Relaxed structures: R-3m PtCoO2(0001) on P-3m1 Ti2O(0001)

1 cell of PtCoO2(0001) on 1 of Ti2O(0001), with [11-20] along [11-20]; the film is strained by +4.7% and +4.7% in the plane and −1.7% along its normal. The learned potential PET-MAD placed the film on the substrate, for up to three pairs of terminations. DFT then relaxed up to 6 Å on each side of the interface, with the rest of the substrate held and the rest of the film rigid, and the same atoms of each slab alone.

The interface (2 Co, 7 O, 2 Pt and 6 Ti atoms), relaxed in r2SCAN+rVV10:
17
Lattice="2.9481 0 0 -1.4741 2.5532 0 0 0 38.4" pbc="T T F"
O -0.001 0.003 6.937
Ti -0.001 1.705 7.823
Ti 1.474 0.85 10.172
O 0 0 11.434
Ti 0 1.702 12.731
Ti 1.472 0.848 14.955
O 1.47 2.551 16.239
Ti -0.006 1.7 17.55
Ti 1.468 0.845 19.811
Pt 1.464 2.544 21.752
O 1.463 2.541 23.923
Co -0.012 1.69 24.836
O 1.463 0.838 25.749
Pt 1.464 0.837 27.746
O 1.465 0.839 29.718
Co 1.465 2.542 30.662
O -0.009 1.691 31.484

The strained slab of R-3m PtCoO2(0001) alone (2 Co, 4 O and 2 Pt atoms), relaxed in r2SCAN+rVV10:
8
Lattice="2.9481 0 0 -1.4741 2.5532 0 0 0 23.04" pbc="T T F"
Pt 1.45 2.538 6.746
O 1.461 2.53 8.745
Co -0.013 1.679 9.659
O 1.46 0.828 10.578
Pt 1.458 0.827 12.578
O 1.46 0.829 14.55
Co 1.459 2.532 15.495
O -0.014 1.681 16.317

The interface (2 Co, 7 O, 2 Pt and 6 Ti atoms), relaxed in r2SCAN+rVV10:
17
Lattice="2.9481 0 0 -1.4741 2.5532 0 0 0 38.4" pbc="T T F"
O -0.001 0.003 7.173
Ti -0.001 1.705 8.059
Ti 1.474 0.85 10.408
O 0 0 11.671
Ti 0 1.702 12.967
Ti 1.478 0.847 15.194
O -1.471 2.549 16.482
Ti 0.002 1.698 17.78
Ti 1.476 0.847 19.995
O -1.469 2.546 21.284
Co 1.474 0.843 22.557
O 0.001 1.694 23.41
Pt 0.002 1.695 25.404
O 0.004 1.694 27.389
Co 1.478 2.544 28.305
O 1.477 0.844 29.201
Pt 1.465 0.852 31.239

The strained slab of R-3m PtCoO2(0001) alone (2 Co, 4 O and 2 Pt atoms), relaxed in r2SCAN+rVV10:
8
Lattice="2.9481 0 0 -1.4741 2.5532 0 0 0 23.04" pbc="T T F"
O -1.464 2.549 6.711
Co 1.485 0.847 7.549
O 0.01 1.698 8.491
Pt 0.009 1.698 10.467
O 0.009 1.697 12.467
Co -1.465 2.547 13.383
O 1.483 0.847 14.279
Pt 1.471 0.855 16.316
